Relaxed structures: β-Al0.25In0.5Ga1.25O3/β-Al0.75In0.5Ga0.75O3 on β-Al0.75In0.5Ga0.75O3(−201)

Each layer is strained to the substrate's lattice, and an alloy is one ordered cell. In a superlattice, the layers' middles were held while the interfaces relaxed.

Bulk beta-Al0.25In0.5Ga1.25O3, strained in its (-201) plane (Al0.25In0.5Ga1.25O3), relaxed in r2SCAN:
{"group": "Pm", "cell": {"a": 5.933, "b": 3.084, "c": 12.516, "beta": 103.48}, "sites": [["Al", "1b", 0.1536, 0.5, 0.8509], ["Ga", "1a", 0.2971, 0, 0.0841], ["Ga", "1a", 0.7032, 0, 0.908], ["Ga", "1b", 0.1983, 0.5, 0.4036], ["Ga", "1b", 0.8014, 0.5, 0.5998], ["Ga", "1b", 0.8472, 0.5, 0.1468], ["In", "1a", 0.3368, 0, 0.6628], ["In", "1a", 0.6609, 0, 0.3387], ["O", "1a", 0.0519, 0, 0.1529], ["O", "1a", 0.2302, 0, 0.4873], ["O", "1a", 0.383, 0, 0.8404], ["O", "1a", 0.611, 0, 0.1594], ["O", "1a", 0.7698, 0, 0.5163], ["O", "1a", 0.96, 0, 0.847], ["O", "1b", 0.0975, 0.5, 0.6896], ["O", "1b", 0.2568, 0.5, 0.0016], ["O", "1b", 0.4223, 0.5, 0.3283], ["O", "1b", 0.5782, 0.5, 0.6763], ["O", "1b", 0.739, 0.5, 0.9904], ["O", "1b", 0.9016, 0.5, 0.3158]]}

A superlattice of the two layers (12 Al, 24 Ga, 12 In and 72 O atoms), relaxed in r2SCAN:
120
Lattice="15.0489 0 0 0 3.084 0 5.9031 0 28.557" pbc="T T T"
In 5.06 0 0.032
In 9.997 0 -0.002
Al 2.23 1.542 0.054
O 13.439 0 0.916
O 11.143 1.542 1.011
O 3.157 0 1.105
O 5.802 1.542 1.207
O 0.846 1.542 1.27
O 8.321 0 1.353
Ga 15.055 0 1.84
Ga 7.465 1.542 1.907
Ga 11.117 1.542 2.868
Ga 3.418 0 2.969
O 10.257 0 3.414
O 2.612 1.542 3.564
O 12.774 1.542 3.58
O 15.358 0 3.713
O 5.072 0 3.814
O 7.483 1.542 3.754
In 8.587 0 4.8
In 13.467 0 4.793
Al 1.23 1.542 4.777
Ga 5.718 1.542 4.825
O 1.86 0 5.724
O 14.61 1.542 5.82
O 6.689 0 5.9
O 9.3 1.542 5.995
O 4.289 1.542 6.097
O 11.808 0 6.154
Ga 3.461 0 6.664
Ga 10.952 1.542 6.709
Ga 14.605 1.542 7.672
Ga 6.914 0 7.767
O 13.749 0 8.224
O 6.101 1.542 8.357
O 16.268 1.542 8.375
O 3.797 0 8.525
O 8.565 0 8.614
O 10.972 1.542 8.554
In 12.073 0 9.59
In 16.954 0 9.599
Al 4.723 1.542 9.577
Ga 9.208 1.542 9.626
O 5.353 0 10.528
O 3.053 1.542 10.616
O 10.177 0 10.69
O 12.778 1.542 10.786
O 15.294 0 10.942
O 7.779 1.542 10.894
Ga 6.957 0 11.471
Ga 14.433 1.542 11.485
Ga 3.056 1.542 12.465
Ga 10.397 0 12.552
O 17.244 0 13.012
O 9.592 1.542 13.14
O 4.714 1.542 13.179
O 7.306 0 13.331
O 14.445 1.542 13.324
O 12.039 0 13.411
In 5.417 0 14.392
In 15.546 0 14.35
Al 8.251 1.542 14.398
Ga 12.675 1.542 14.423
O 8.922 0 15.333
O 6.568 1.542 15.41
O 13.655 0 15.463
O 16.243 1.542 15.56
O 3.725 0 15.727
O 11.22 1.542 15.69
Al 10.492 0 16.209
Ga 17.899 1.542 16.257
Ga 13.933 0 17.323
Ga 6.522 1.542 17.256
O 5.647 0 17.774
O 8.181 1.542 17.946
O 13.105 1.542 17.873
O 10.796 0 18.006
O 17.853 1.542 18.105
O 15.545 0 18.227
In 3.952 0 19.101
In 8.93 0 19.115
Al 11.758 1.542 19.11
Al 16.171 1.542 19.17
O 12.438 0 20.043
O 10.086 1.542 20.119
O 17.105 0 20.189
O 4.68 1.542 20.291
O 7.222 0 20.445
O 14.765 1.542 20.383
Al 14.023 0 20.905
Ga 6.348 1.542 20.974
Ga 17.422 0 22.045
Ga 10.018 1.542 21.97
O 9.14 0 22.482
O 16.601 1.542 22.601
O 14.293 0 22.712
O 11.671 1.542 22.668
O 6.299 1.542 22.825
O 19.037 0 22.945
In 7.451 0 23.831
In 12.428 0 23.827
Al 15.248 1.542 23.829
Al 19.664 1.542 23.888
O 15.93 0 24.759
O 13.578 1.542 24.842
O 5.554 0 24.918
O 8.185 1.542 25.019
O 18.258 1.542 25.104
O 10.718 0 25.174
Al 17.51 0 25.619
Ga 9.85 1.542 25.717
Ga 13.504 1.542 26.695
Ga 5.875 0 26.779
O 12.631 0 27.213
O 20.096 1.542 27.339
O 17.77 0 27.427
O 15.162 1.542 27.383
O 9.813 1.542 27.572
O 7.501 0 27.668
Al 18.704 1.542 28.526
